Relaxed surfaces of TaCo (R-3m)

Miller indices refer to the conventional cell with roughly a = 4.9 Å, c = 51.8 Å. A slab's termination, or an adsorbate's site, needn't be the most stable one. Unless it was free, the lattice is the bulk crystal's, which may come from another functional.

A (1 1 -2 12) slab (65 Co and 65 Ta atoms, net moment 14.4 μB), relaxed in r2SCAN:
130
Lattice="8.4216 0 0 2.6388 19.9491 0 0 0 25.8026" pbc="T T F"
Co 4.653 4.616 7.731
Co 8.839 9.809 7.832
Ta 6.037 15.188 8.122
Ta 8.871 5.097 8.238
Ta 7.448 11.735 8.384
Ta 4.648 11.153 8.489
Co 3.803 14.005 8.491
Co 8.28 14.13 8.523
Co 2.65 3.906 8.639
Co 6.762 3.881 8.616
Co 2.593 9.259 8.595
Ta 7.542 1.269 8.699
Ta 3.277 6.576 8.723
Ta 6.164 6.556 8.707
Co 6.737 9.267 8.667
Ta 1.885 11.871 8.739
Ta 3.21 16.672 8.693
Ta 8.735 16.699 8.663
Co 7.91 19.424 8.692
Co 2.103 1.538 8.835
Co 3.818 19.365 8.755
Ta 4.778 1.894 8.89
Ta 5.95 17.627 9.206
Ta 8.921 7.557 9.303
Co 5.988 13.283 9.513
Co 4.735 8.522 9.619
Co 10.146 18.666 9.634
Co 0.518 3.169 9.67
Ta 10.244 14.257 10.078
Ta 4.748 4.215 10.214
Ta 8.875 10.06 10.485
Ta 3.398 0.058 10.62
Co 3.951 12.736 10.59
Co 8.153 12.66 10.581
Co 6.844 2.635 10.748
Ta 3.269 10.336 10.735
Ta 4.599 15.389 10.696
Ta 7.431 15.384 10.703
Co 6.15 0.365 10.814
Co 2.634 2.652 10.791
Ta 1.93 5.302 10.811
Ta 7.529 5.314 10.83
Co 2.596 7.927 10.833
Co 6.802 7.959 10.8
Ta 6.104 10.648 10.833
Co 3.861 18.047 10.804
Co 8.091 18.047 10.779
Ta 0.569 0.621 10.996
Ta 10.224 16.516 11.359
Ta 4.733 6.486 11.477
Co 1.816 12.148 11.675
Co 4.75 2.059 11.796
Co 8.959 7.378 11.923
Co 6.005 17.458 11.854
Ta 6.071 13.021 12.209
Ta 0.538 2.987 12.367
Co 8.194 11.539 12.737
Ta 4.699 8.896 12.772
Co 3.996 11.524 12.813
Ta 3.236 14.154 12.824
Ta 8.857 14.187 12.836
Ta 10.219 18.861 12.759
Co 2.669 1.457 12.875
Co 6.869 1.456 12.859
Ta 7.505 9.153 12.901
Co 3.92 16.85 12.928
Co 8.141 16.851 12.944
Co 4.614 19.128 12.901
Ta 6.154 4.119 12.967
Ta 3.352 4.153 12.978
Co 2.593 6.782 12.989
Ta 1.89 9.41 13.031
Ta 7.43 19.395 13.044
Co 6.816 6.768 13.066
Ta 6.051 15.32 13.435
Ta 8.94 5.285 13.594
Co 0.584 0.848 13.948
Co 6.051 10.928 13.88
Co 10.26 16.248 14.006
Co 4.773 6.159 14.127
Ta 1.856 11.82 14.325
Ta 4.786 1.791 14.444
Ta 6.02 17.685 14.806
Co 2.728 0.26 14.999
Co 6.919 0.259 15.023
Ta 8.906 7.658 14.969
Co 8.209 10.347 15.002
Co 3.992 10.38 14.969
Ta 4.659 13.005 14.992
Ta 7.481 12.993 14.973
Co 3.954 15.654 15.011
Co 8.86 17.942 14.989
Ta 1.99 2.918 15.107
Ta 7.58 2.923 15.1
Ta 3.319 7.971 15.068
Co 8.166 15.672 15.055
Co 2.638 5.57 15.212
Co 6.858 5.646 15.221
Ta 3.191 18.249 15.182
Ta 6.135 8.246 15.318
Ta 10.263 14.092 15.588
Ta 4.766 4.05 15.724
Co 6.07 15.137 16.133
Co 1.854 9.785 16.183
Co 7.503 19.59 16.168
Co 9.022 5.024 16.29
Ta 6.09 10.75 16.5
Ta 0.639 0.68 16.597
Ta 10.233 16.413 16.912
Co 4.486 16.769 16.967
Co 5.41 18.891 17.048
Ta 3.379 1.635 17.11
Ta 6.276 1.608 17.139
Ta 4.703 6.436 17.064
Co 8.274 9.039 17.136
Ta 3.312 11.73 17.08
Ta 8.846 11.751 17.095
Ta 7.468 17.038 17.103
Co 9.74 18.832 17.111
Co 3.996 9.048 17.208
Co 3.939 14.4 17.164
Co 8.249 14.425 17.187
Co 6.731 4.177 17.279
Co 2.785 4.302 17.312
Ta 1.941 7.154 17.313
Ta 7.562 6.572 17.419
Ta 6.14 13.21 17.565
Ta 0.551 3.119 17.681
Co 6.172 8.498 17.971
Co 1.936 13.691 18.071

A (0001) slab (13 Co and 13 Ta atoms, net moment 1.2 μB), relaxed in r2SCAN with the first 12 atoms held:
26
Lattice="4.82 0 0 2.41 4.3187 0 0 0 30.6376" pbc="T T F"
Ta 4.82 2.625 12.168
Ta 2.41 4.076 12.221
Ta 2.41 1.214 13.494
Co 3.625 3.335 14.545
Co 6.015 3.335 14.545
Co 4.82 1.15 14.588
Ta 2.41 1.061 16.229
Co 2.41 3.959 16.515
Ta 4.82 2.539 16.8
Co 2.41 2.45 18.441
Co 1.215 0.264 18.484
Co 3.605 0.264 18.484
Ta 4.82 2.634 7.627
Ta 2.41 4.1 7.62
Ta 2.41 1.209 8.232
Co 4.82 1.2 9.811
Co 3.61 3.363 9.831
Co 6.03 3.363 9.831
Ta 2.41 1.189 10.908
Ta 4.82 2.387 19.529
Ta 2.41 0.981 20.814
Ta 2.41 3.83 20.805
Ta 4.82 2.413 22.202
Co 1.205 0.247 22.992
Co 3.615 0.247 22.992
Co 2.41 2.404 22.983

A (11-29) slab (65 Co and 65 Ta atoms, net moment 11.7 μB), relaxed in r2SCAN with the first 52 atoms held:
130
Lattice="8.4216 0 0 -1.4992 18.8737 0 0 0 27.4229" pbc="T T F"
Ta 3.316 2.085 11.575
Ta 4.688 8.463 11.611
Co 6.113 2.356 11.669
Ta 6.039 15.122 11.727
Ta 0.489 2.626 11.763
Co 1.201 0.126 12.02
Co 5.39 0.093 11.987
Co 0.524 9.407 12.019
Ta 3.229 16.303 12.209
Ta 0.416 16.355 12.22
Co -0.232 13.718 12.431
Co 4.75 4.143 12.502
Co 3.977 13.675 12.477
Ta 4.697 11.004 12.679
Ta 6.022 17.537 12.693
Ta 7.505 11.32 12.811
Ta 0.567 5.104 12.929
Ta 1.892 11.637 12.943
Co 2.612 8.966 13.145
Co 1.838 18.498 13.12
Co 6.821 8.923 13.191
Ta 3.36 6.338 13.413
Ta 6.173 6.285 13.402
Co 6.887 3.641 13.602
Co 2.698 3.674 13.635
Co 6.065 13.234 13.603
Ta 7.599 1.141 13.859
Ta 0.55 7.518 13.895
Co 1.975 1.411 13.953
Ta 4.772 1.682 14.047
Ta 1.901 14.178 14.011
Co 4.807 8.463 14.303
Co -0.247 18.022 14.271
Co 3.986 18.055 14.304
Ta -0.909 15.359 14.493
Ta 4.699 15.411 14.504
Co 4.051 12.774 14.715
Co 0.612 3.198 14.786
Co -0.161 12.731 14.761
Ta 0.559 10.059 14.963
Ta 1.884 16.593 14.977
Ta 3.367 10.376 15.095
Ta 4.851 4.16 15.213
Ta 6.175 10.693 15.228
Co 6.896 8.022 15.429
Co 6.122 17.554 15.404
Co 2.683 7.978 15.476
Ta 2.035 5.341 15.686
Ta 7.644 5.394 15.697
Co 2.749 2.697 15.886
Co 6.981 2.73 15.919
Co 1.927 12.289 15.888
Co 0.363 11.332 7.611
Co -0.383 15.776 7.987
Co 4.626 6.216 8.144
Ta 4.68 12.593 8.223
Ta -0.989 13.324 8.154
Ta 1.791 13.406 8.439
Co 2.544 10.913 8.532
Ta 0.405 6.749 8.586
Co 6.733 10.9 8.604
Ta 3.245 8.264 8.912
Ta 6.139 8.262 8.897
Co 5.951 15.169 9.043
Co 2.608 5.603 9.112
Co 6.739 5.57 9.095
Ta 7.481 3.029 9.436
Ta 0.468 9.332 9.368
Co 2.086 3.243 9.568
Ta 4.734 3.619 9.595
Co 4.692 10.298 9.625
Ta 1.775 15.973 9.552
Co 5.189 1.186 9.735
Co 1.083 1.144 9.776
Co 3.908 14.69 9.997
Ta -0.997 17.27 9.976
Ta 4.574 17.291 9.977
Co 0.502 4.995 10.223
Co -0.288 14.601 10.17
Ta 0.435 11.937 10.374
Ta 3.262 12.268 10.547
Ta 1.738 18.424 10.462
Ta 4.725 6.071 10.645
Ta 6.086 12.58 10.604
Co 7.435 0.543 10.742
Co 6.776 9.885 10.84
Co 2.559 9.877 10.89
Ta 1.913 7.238 11.119
Ta 7.518 7.254 11.135
Co 1.787 14.162 11.33
Co 2.614 4.604 11.389
Co 6.827 4.596 11.365
Ta 3.417 0.206 16.059
Co 6.256 0.489 16.186
Ta 4.823 6.593 16.182
Ta 6.136 13.235 16.225
Ta 0.583 0.815 16.353
Co -0.18 17.113 16.508
Co 4.036 17.127 16.534
Co 0.634 7.58 16.585
Ta 3.351 14.466 16.746
Ta 0.521 14.447 16.756
Co -0.14 11.762 16.986
Co 4.904 2.257 17.148
Co 4.052 11.739 17.186
Ta 6.142 15.632 17.226
Ta 4.762 9.187 17.293
Ta 0.686 3.341 17.468
Ta 7.548 9.356 17.495
Ta 1.941 9.623 17.5
Co 6.803 6.895 17.696
Co 2.856 7.007 17.723
Co 1.934 16.705 17.665
Ta 3.418 4.339 17.851
Ta 6.314 4.329 17.87
Co 2.814 1.666 18.113
Co 6.171 11.449 18.121
Co 7.138 1.632 18.176
Ta 0.631 5.893 18.238
Ta 6.11 18.078 18.299
Co 0.348 18.438 18.317
Ta 1.982 12.362 18.393
Ta 3.358 18.71 18.415
Co -0.165 16.066 18.771
Co 4.114 16.145 18.792
Ta -0.792 13.401 18.932
Ta 4.76 13.544 18.94
Co 0.219 10.877 19.257
Ta 2.048 14.942 19.293
Co 6.241 15.493 19.732

A (01-18) slab (39 Co and 39 Ta atoms, net moment 13.6 μB), relaxed in r2SCAN:
78
Lattice="4.82 0 0 0 20.7703 0 0 0 24.9467" pbc="T T F"
Ta 0 14.599 7.632
Co 0 17.224 7.594
Co 0 6.706 7.835
Ta 0 19.904 7.827
Ta 0 4.081 7.878
Ta 0 9.247 7.894
Ta 2.41 17.722 8.206
Ta 2.41 7.172 8.327
Co 1.202 11.557 8.309
Co 3.618 11.557 8.309
Co 1.222 1.434 8.357
Co 3.598 1.434 8.357
Ta 2.41 13.745 8.672
Co 2.41 3.395 8.888
Co 1.195 15.869 9.318
Co 3.625 15.869 9.318
Co 1.211 5.338 9.549
Co 3.609 5.338 9.549
Ta 2.41 20.051 9.509
Ta 2.41 9.513 9.632
Ta 0 18.249 10.019
Co 0 0.198 10.147
Ta 0 13.171 10.077
Ta 0 7.708 10.186
Co 0 10.44 10.158
Ta 0 2.804 10.278
Ta 2.41 11.886 11.037
Ta 2.41 1.488 11.142
Co 2.41 14.616 11.073
Co 2.41 4.176 11.237
Ta 2.41 17.43 11.217
Ta 2.41 6.927 11.385
Ta 0 15.503 11.652
Ta 0 5.045 11.87
Co 1.214 19.795 11.918
Co 3.606 19.795 11.918
Co 1.241 9.267 12.034
Co 3.579 9.267 12.034
Co 0 1.006 12.473
Ta 0 11.391 12.473
Co 1.241 13.516 12.912
Co 3.579 13.516 12.912
Co 1.214 2.988 13.029
Co 3.606 2.988 13.029
Ta 0 17.738 13.076
Ta 0 7.279 13.294
Ta 2.41 15.855 13.561
Ta 2.41 5.353 13.729
Co 2.41 18.607 13.71
Ta 2.41 0.525 13.805
Co 2.41 8.167 13.874
Ta 2.41 10.896 13.909
Ta 0 19.979 14.669
Co 0 1.815 14.799
Co 0 12.342 14.789
Ta 0 15.075 14.76
Ta 0 4.533 14.927
Ta 0 9.612 14.869
Ta 2.41 13.27 15.315
Ta 2.41 2.732 15.438
Co 1.211 17.444 15.398
Co 3.609 17.444 15.398
Co 1.195 6.913 15.628
Co 3.625 6.913 15.628
Co 2.41 19.388 16.058
Ta 2.41 9.038 16.274
Co 1.222 0.579 16.59
Co 3.598 0.579 16.59
Co 1.202 11.226 16.638
Co 3.618 11.226 16.638
Ta 2.41 15.611 16.619
Ta 2.41 5.061 16.74
Ta 0 2.878 17.12
Ta 0 13.536 17.053
Co 0 16.077 17.112
Ta 0 18.701 17.069
Ta 0 8.184 17.315
Co 0 5.559 17.353

A (10-17) slab (39 Co and 39 Ta atoms, net moment 12.7 μB), relaxed in r2SCAN with the first 28 atoms held:
78
Lattice="4.82 0 0 -2.41 20.2651 0 0 0 25.7677" pbc="T T F"
Ta 0 1.468 10.883
Ta 0 12.5 11.167
Co 2.41 0.011 11.642
Ta 0 17.442 11.604
Ta 0 5.839 11.776
Co -1.173 10.064 11.79
Co 1.173 10.064 11.79
Co 2.41 2.437 11.96
Co -1.237 15.076 12.13
Co 1.237 15.076 12.13
Ta 2.41 19.301 12.144
Co 2.41 4.864 12.278
Ta 2.41 7.698 12.317
Ta 2.41 12.64 12.753
Ta 0 3.406 13.037
Co 1.195 1.06 13.5
Co 3.625 1.06 13.5
Ta 2.41 17.08 13.497
Ta 0 8.392 13.592
Co 0 11.157 13.594
Ta 0 13.669 13.819
Co 0 16.182 14.043
Ta 0 18.947 14.045
Co 1.215 6.014 14.138
Co 3.605 6.014 14.138
Ta 2.41 10.258 14.14
Ta 2.41 3.667 14.6
Ta 2.41 14.698 14.884
Ta 2.41 10.144 7.648
Co 2.41 17.9 8.034
Co 1.181 7.843 8.095
Co 3.639 7.843 8.095
Ta 2.41 15.111 8.094
Ta 2.41 3.928 8.222
Co -1.158 12.786 8.379
Co 1.158 12.786 8.379
Co 0 0.432 8.516
Co 0 2.816 8.531
Ta 0 17.294 8.597
Ta 0 5.509 8.718
Ta 0 10.4 8.915
Ta 2.41 1.289 9.353
Ta 0 14.908 9.786
Co -1.201 19.188 9.783
Co 1.201 19.188 9.783
Ta 2.41 6.278 9.89
Co 2.41 8.991 9.881
Ta 2.41 11.47 10.124
Co 2.41 14.003 10.304
Ta 2.41 16.772 10.294
Co 1.216 3.809 10.402
Co 3.604 3.809 10.402
Ta 0 8.123 10.46
Ta 2.41 19.651 15.299
Co 0 2.162 15.362
Ta 2.41 8.003 15.493
Co -1.225 12.267 15.515
Co 1.225 12.267 15.515
Co 0 4.58 15.638
Ta 2.41 1.173 15.861
Co -1.2 17.177 15.862
Co 1.2 17.177 15.862
Co 0 7.01 16.02
Ta 0 9.836 16.033
Ta 0 14.872 16.461
Ta 2.41 5.555 16.769
Ta 0 19.001 17.038
Co 1.247 3.209 17.223
Co 3.573 3.209 17.223
Ta 2.41 10.615 17.205
Co 2.41 13.494 17.297
Ta 0 0.933 17.574
Ta 0 12.326 17.64
Ta 2.41 15.963 17.577
Co 2.41 18.543 17.602
Co 1.199 8.154 17.763
Co 3.621 8.154 17.763
Ta 0 5.539 17.937

A (0 1 -1 20) slab (65 Co and 65 Ta atoms, net moment 12.8 μB), relaxed in r2SCAN with the first 42 atoms held:
130
Lattice="4.82 0 0 0 33.458 0 0 0 25.9778" pbc="T T F"
Ta 2.41 27.138 10.909
Ta 2.41 10.421 10.969
Co 1.195 14.603 11.057
Co 3.625 14.603 11.057
Co 1.173 31.481 11.084
Co 3.647 31.481 11.084
Ta 0 2.268 11.19
Ta 0 18.867 11.175
Co 2.41 22.59 11.689
Co 2.41 5.956 11.773
Co 0 9.358 11.953
Ta 0 26.087 11.953
Co 2.41 12.76 12.132
Co 2.41 29.584 12.217
Ta 0 16.448 12.715
Ta 0 33.307 12.73
Co 1.195 4.114 12.849
Co 3.625 4.114 12.849
Co 1.173 20.693 12.822
Co 3.647 20.693 12.822
Ta 2.41 8.295 12.937
Ta 2.41 18.346 13.05
Ta 2.41 25.036 12.997
Ta 2.41 1.755 13.058
Ta 0 13.276 13.1
Ta 0 30.143 13.108
Ta 0 6.736 13.22
Ta 0 23.452 13.16
Co 1.215 10.917 13.309
Co 3.605 10.917 13.309
Co 1.237 27.796 13.336
Co 3.583 27.796 13.336
Ta 2.41 15.182 13.427
Ta 2.41 32.041 13.442
Co 0 18.905 13.94
Co 0 2.271 14.025
Co 2.41 5.673 14.204
Ta 2.41 22.402 14.204
Co 0 9.075 14.384
Co 0 25.899 14.468
Ta 2.41 12.762 14.967
Ta 2.41 29.622 14.982
Ta 0 0.186 7.535
Co 0 16.316 7.684
Co 2.41 3.603 7.931
Co 2.41 20.196 7.882
Ta 0 7.093 8.385
Ta 0 23.68 8.353
Ta 0 3.941 8.598
Ta 2.41 8.89 8.575
Co 1.213 11.363 8.649
Co 3.607 11.363 8.649
Ta 2.41 15.749 8.617
Ta 0 20.559 8.58
Ta 2.41 25.429 8.596
Co 1.189 27.958 8.608
Co 3.631 27.958 8.608
Ta 0 30.95 8.641
Ta 2.41 32.589 8.563
Ta 0 13.995 8.836
Co 1.22 18.222 8.794
Co 3.6 18.222 8.794
Co 1.253 1.679 8.873
Co 3.566 1.679 8.873
Ta 2.41 5.957 9.049
Ta 2.41 22.52 9.018
Co 0 26.038 9.307
Co 0 9.478 9.403
Co 2.41 13.125 9.645
Ta 2.41 29.892 9.638
Co 0 33.266 9.93
Co 0 16.403 9.963
Ta 2.41 3.549 10.48
Ta 2.41 20.119 10.452
Co 1.217 7.784 10.647
Co 3.603 7.784 10.647
Co 1.239 24.379 10.613
Co 3.581 24.379 10.613
Ta 0 28.782 10.722
Ta 0 5.381 10.834
Ta 0 11.952 10.788
Ta 0 21.986 10.83
Ta 2.41 0.34 10.906
Ta 2.41 16.926 10.918
Co 1.214 0.456 15.095
Co 3.606 0.456 15.095
Co 1.233 16.994 15.08
Co 3.587 16.994 15.08
Ta 0 4.669 15.248
Ta 0 14.678 15.245
Ta 0 31.564 15.249
Ta 2.41 3.127 15.343
Ta 2.41 9.648 15.324
Ta 0 21.336 15.337
Ta 2.41 26.494 15.319
Ta 2.41 19.698 15.433
Co 1.194 7.255 15.511
Co 3.626 7.255 15.511
Co 1.171 24.112 15.54
Co 3.649 24.112 15.54
Ta 0 11.486 15.692
Ta 0 28.354 15.694
Co 2.41 15.239 16.4
Co 2.41 32.159 16.437
Co 0 1.94 16.525
Ta 0 18.569 16.584
Co 2.41 5.583 16.773
Co 2.41 22.476 16.865
Ta 0 9.069 17.117
Ta 0 25.976 17.139
Co 1.187 13.335 17.227
Co 3.633 13.335 17.227
Co 1.198 30.194 17.229
Co 3.622 30.194 17.229
Ta 2.41 1.066 17.256
Ta 2.41 17.526 17.42
Co 1.193 3.705 17.51
Co 3.627 3.705 17.51
Ta 0 15.848 17.532
Co 1.213 20.558 17.544
Co 3.607 20.558 17.544
Ta 0 32.783 17.45
Ta 0 6.16 17.635
Ta 2.41 11.015 17.586
Ta 0 23.101 17.557
Ta 2.41 27.873 17.589
Ta 2.41 7.953 17.791
Ta 2.41 24.827 17.823
Co 0 11.418 18.239
Co 0 28.265 18.27

A (11-29) slab (65 Co and 65 Ta atoms, net moment 15.9 μB), relaxed in r2SCAN with the first 49 atoms held:
130
Lattice="8.4216 0 0 -1.4992 18.8737 0 0 0 26.3359" pbc="T T F"
Ta 4.481 5.459 11.103
Ta 1.61 17.955 11.067
Co 0.961 2.925 11.327
Co 5.193 2.958 11.36
Co 4.516 12.24 11.359
Ta 0.299 0.262 11.549
Ta 5.907 0.314 11.56
Co 0.321 6.975 11.842
Co -0.453 16.507 11.817
Co 3.76 16.551 11.771
Ta 3.091 1.496 12.033
Ta 0.268 13.836 12.019
Ta 3.076 14.153 12.151
Ta 4.559 7.936 12.269
Ta 5.884 14.47 12.283
Co 7.33 2.457 12.46
Co 2.392 11.755 12.531
Co 6.605 11.799 12.485
Ta 1.744 9.118 12.742
Ta 7.352 9.171 12.753
Co 2.458 6.474 12.942
Co 1.636 16.066 12.943
Co 6.69 6.507 12.975
Ta 3.17 3.974 13.199
Ta 4.542 10.351 13.235
Co 5.967 4.244 13.293
Ta 0.343 4.514 13.387
Ta 5.893 17.011 13.351
Co 1.055 2.014 13.644
Co 5.244 1.981 13.611
Co 0.378 11.296 13.643
Ta 0.27 18.244 13.844
Ta 3.083 18.191 13.833
Co 4.605 6.031 14.126
Co -0.378 15.607 14.055
Co 3.831 15.563 14.101
Ta 7.375 0.552 14.317
Ta 4.552 12.892 14.303
Ta 7.36 13.209 14.435
Ta 0.421 6.992 14.553
Ta 1.746 13.526 14.568
Co 3.192 1.513 14.744
Co 6.676 10.811 14.816
Co 2.467 10.854 14.769
Ta 3.214 8.226 15.037
Ta 6.027 8.174 15.026
Co 6.741 5.53 15.226
Co 5.919 15.122 15.228
Co 2.552 5.563 15.259
Ta 0.336 15.415 7.581
Ta 3.149 16.187 7.553
Co 6.448 13.776 7.898
Ta 5.948 16.237 7.856
Ta 4.401 9.591 7.977
Co 2.38 13.864 8.012
Co 7.126 4.423 8.077
Ta 7.248 11.115 8.317
Ta 1.735 11.157 8.306
Co 2.191 8.432 8.433
Co 6.697 8.48 8.467
Co 1.526 17.842 8.459
Ta 2.991 5.735 8.831
Co 5.854 6.169 8.794
Ta 4.462 12.144 8.753
Co 0.28 13.168 8.925
Ta 5.755 18.798 8.908
Ta 0.186 6.403 8.954
Co 5.079 3.886 9.064
Co 0.867 3.953 9.061
Ta 4.471 1.221 9.343
Ta 1.64 1.271 9.329
Co -0.542 17.53 9.366
Co 3.741 17.49 9.455
Co 4.429 7.84 9.563
Ta 4.442 14.766 9.693
Ta 7.251 2.384 9.776
Ta -1.139 15.085 9.903
Ta 0.266 8.923 9.979
Ta 1.689 15.439 9.962
Co 3.034 3.353 10.123
Co 2.344 12.742 10.183
Co 6.572 12.697 10.228
Ta 3.075 10.084 10.493
Ta 5.9 10.06 10.472
Co 2.373 7.414 10.7
Co 6.583 7.41 10.697
Co 5.789 17.002 10.67
Ta 7.321 4.865 10.944
Ta 0.283 11.312 10.983
Co 1.676 5.159 11.053
Ta 7.426 3.043 15.397
Co 1.836 3.329 15.525
Ta 0.393 9.433 15.515
Ta 1.729 16.067 15.566
Ta 4.607 3.654 15.654
Co 1.132 1.085 15.88
Co 5.343 1.095 15.891
Co 4.602 10.418 15.906
Ta -1.062 17.298 16.09
Ta 4.519 17.292 16.107
Co 3.821 14.58 16.325
Co 0.47 5.127 16.445
Co -0.317 14.629 16.377
Ta 1.746 18.451 16.591
Ta 0.322 11.998 16.712
Ta 4.68 6.15 16.827
Ta 3.133 12.155 16.872
Ta 5.964 12.507 16.914
Co 7.491 0.66 17.011
Co 2.428 9.717 17.023
Co 6.796 9.987 17.043
Ta 7.445 7.2 17.247
Ta 1.901 7.162 17.272
Co 2.643 4.537 17.511
Co 6.83 4.593 17.505
Ta 3.306 2.097 17.624
Ta 4.637 8.745 17.575
Co 1.751 14.201 17.561
Ta 0.481 2.778 17.716
Ta 5.985 15.215 17.727
Co 6.045 2.319 17.79
Co 0.368 9.223 18.037
Co 5.227 0.003 18.12
Co 1.305 0.061 18.143
Ta 3.199 16.214 18.248
Ta 0.317 16.251 18.235
Co 4.797 4.081 18.512
Co -0.637 13.568 18.515
Co 4.257 13.701 18.614
Ta 6.006 17.808 18.601

A (11-26) slab (65 Co and 65 Ta atoms, net moment 12.7 μB), relaxed in r2SCAN:
130
Lattice="8.4216 0 0 2.7844 18.0745 0 0 0 28.0108" pbc="T T F"
Co 10.483 13.759 7.565
Co 4.52 9.116 7.757
Ta 8.688 9.723 8.111
Ta 5.974 11.162 8.283
Ta 3.102 11.287 8.26
Ta 8.755 12.401 8.645
Co 3.808 17.953 8.609
Co 6.632 8.604 8.777
Co 2.488 8.711 8.777
Co 4.556 13.315 8.775
Ta 8.862 15.209 9.145
Ta 3.196 15.499 9.052
Ta 5.969 15.61 9.305
Ta 7.385 6.185 9.403
Co 1.963 6.446 9.507
Ta 4.628 6.811 9.457
Co 10.147 17.547 9.737
Co 5.105 4.42 9.827
Co 6.685 13.164 9.755
Co 0.978 4.388 9.893
Co 2.471 13.165 9.942
Co 8.804 8.238 9.976
Ta 3.158 0.285 10.117
Ta 4.592 9.346 10.27
Ta 0.403 1.675 10.368
Ta 5.966 1.679 10.364
Ta 1.798 10.572 10.577
Ta 7.388 10.555 10.581
Ta 3.129 2.858 10.712
Co 8.072 17.189 10.751
Co 7.332 3.897 10.897
Co 3.874 17.111 10.897
Ta 4.609 11.858 10.954
Co 6.697 7.97 11.136
Co 8.822 12.824 11.12
Co 2.487 7.989 11.162
Ta 4.577 14.572 11.467
Ta 3.242 5.481 11.593
Ta 7.409 14.832 11.58
Ta 10.228 15.134 11.623
Co 5.992 5.785 11.689
Ta 8.826 6.086 11.806
Co 5.953 16.819 12.1
Co 1.069 3.632 12.196
Co 5.282 3.576 12.155
Co 4.603 7.655 12.304
Co 2.48 12.547 12.3
Co 6.708 12.531 12.35
Ta 10.205 17.809 12.374
Ta 8.833 8.691 12.631
Ta 1.795 1.018 12.711
Ta 4.629 0.985 12.697
Ta 6.026 9.915 12.938
Ta 7.417 2.257 13.041
Ta 3.226 9.963 12.951
Co 3.212 3.28 13.335
Ta 8.826 11.216 13.273
Co 3.92 16.494 13.259
Co 8.14 16.479 13.293
Co 6.726 7.317 13.461
Co 2.537 7.356 13.49
Co 4.659 12.213 13.556
Ta 7.434 4.852 13.933
Ta 8.83 13.892 13.927
Co 1.829 5.15 14.005
Ta 3.222 14.187 14.005
Ta 4.647 5.448 14.078
Ta 6.035 14.482 14.084
Co 1.122 2.944 14.521
Co 5.354 2.983 14.549
Co 10.206 16.161 14.455
Co 8.868 7.02 14.676
Co 6.725 11.895 14.718
Ta 6.038 17.158 14.738
Co 2.523 11.88 14.752
Ta 4.663 8.043 14.97
Ta 0.433 0.337 15.06
Ta 6.054 0.385 15.073
Ta 1.863 9.281 15.3
Ta 7.452 9.315 15.314
Ta 3.248 1.608 15.38
Ta 4.66 10.565 15.636
Co 7.478 2.644 15.707
Co 3.963 15.827 15.711
Co 8.156 15.843 15.661
Co 2.589 6.668 15.815
Co 6.798 6.724 15.856
Co 8.911 11.555 15.911
Ta 3.254 4.213 16.204
Co 6.088 4.514 16.321
Ta 8.838 4.819 16.418
Ta 4.636 13.24 16.388
Ta 7.456 13.542 16.431
Ta 10.287 13.803 16.544
Co 1.172 2.311 16.849
Co 5.383 2.329 16.875
Co 6.043 15.55 16.89
Co 4.748 6.403 17.114
Co 2.569 11.263 17.114
Ta 10.256 16.517 17.057
Ta 8.951 7.442 17.298
Co 6.792 11.185 17.26
Ta 4.645 17.802 17.434
Ta 7.477 17.819 17.429
Ta 3.256 8.624 17.643
Ta 6.115 8.621 17.647
Ta 7.489 0.954 17.741
Ta 8.922 10.015 17.894
Co 3.276 2.062 18.035
Co 2.68 5.912 18.118
Co 3.972 15.21 18.069
Co 6.975 5.879 18.184
Co 4.718 10.827 18.274
Co 8.18 15.21 18.256
Co 1.695 3.854 18.504
Ta 7.452 3.489 18.554
Ta 4.695 4.115 18.608
Ta 8.896 12.764 18.706
Ta 6.002 13.165 18.866
Ta 3.248 12.875 18.959
Co 1.171 1.589 19.234
Co 5.448 1.696 19.234
Co 10.309 15.059 19.236
Co 2.635 10.422 19.402
Ta 6.11 15.974 19.366
Ta 8.89 17.212 19.728
Ta 3.341 17.087 19.751
Ta 3.392 0.576 19.9
Co 7.561 1.184 20.254
Co 4.382 14.615 20.446

A (0001) slab with H added as an adsorbate (39 Co, 1 H and 39 Ta atoms, net moment 3.2 μB), relaxed in r2SCAN with the first 39 atoms held:
79
Lattice="7.23 4.3187 0 -7.23 4.3187 0 0 0 30.7016" pbc="T T F"
Co -2.41 2.158 6.438
Co 2.41 2.158 6.438
Co -6.027 4.315 6.427
Co -3.613 4.315 6.427
Co -1.207 4.315 6.427
Co 1.207 4.315 6.427
Co 3.613 4.315 6.427
Co 6.027 4.315 6.427
Co 0 6.477 6.438
Ta 0 2.155 7.212
Ta -2.41 6.474 7.212
Ta 2.41 6.474 7.212
Ta -2.41 3.58 8.625
Ta 2.41 3.58 8.625
Ta -4.82 5.05 8.599
Ta 0 5.05 8.599
Ta 4.82 5.05 8.599
Ta 0 7.899 8.625
Ta 0 2.14 9.895
Ta -2.41 6.458 9.895
Ta 2.41 6.458 9.895
Co -2.41 2.127 10.946
Co 2.41 2.127 10.946
Co -5.993 4.337 10.924
Co -3.647 4.337 10.924
Co -1.173 4.337 10.924
Co 1.173 4.337 10.924
Co 3.647 4.337 10.924
Co 5.993 4.337 10.924
Co 0 6.446 10.946
Ta 0 2.159 12.651
Ta -2.41 6.477 12.651
Ta 2.41 6.477 12.651
Ta -2.41 3.6 12.995
Ta 2.41 3.6 12.995
Ta 0 7.918 12.995
Ta -4.82 5.041 13.338
Ta 0 5.041 13.338
Ta 4.82 5.041 13.338
Co 0.002 0.751 15.039
Co -2.41 5.07 15.037
Co 2.411 5.071 15.042
Co -3.644 2.863 15.066
Co -1.176 2.863 15.064
Co 1.175 2.864 15.063
Co 3.646 2.865 15.062
Co -1.233 7.183 15.063
Co 1.238 7.183 15.065
Ta -4.82 5.056 16.092
Ta 0.003 5.054 16.092
Ta 4.82 5.055 16.096
Ta 0.001 2.16 17.406
Ta -2.412 3.599 17.41
Ta 2.41 3.602 17.405
Ta -2.411 6.479 17.393
Ta 2.413 6.478 17.426
Ta 0.004 7.919 17.407
Ta -4.816 5.046 18.673
Ta -0.004 5.041 18.666
Ta 4.829 5.035 18.682
Co -0.003 0.74 19.826
Co -3.62 2.89 19.797
Co -1.202 2.885 19.777
Co 1.207 2.875 19.783
Co 3.618 2.878 19.778
Co -2.412 5.067 19.806
Co -1.213 7.197 19.766
Co 1.209 7.204 19.765
Co 2.413 5.073 19.862
Ta -4.85 4.995 21.33
Ta 0.062 5.121 21.28
Ta 4.77 5.161 21.312
Co 0.003 2.244 21.772
Co -2.409 6.555 21.767
Co 2.424 6.604 21.843
Ta 2.436 3.549 21.86
Ta -2.318 3.689 21.855
Ta -0.093 7.914 21.866
H -5.446 3.674 22.71
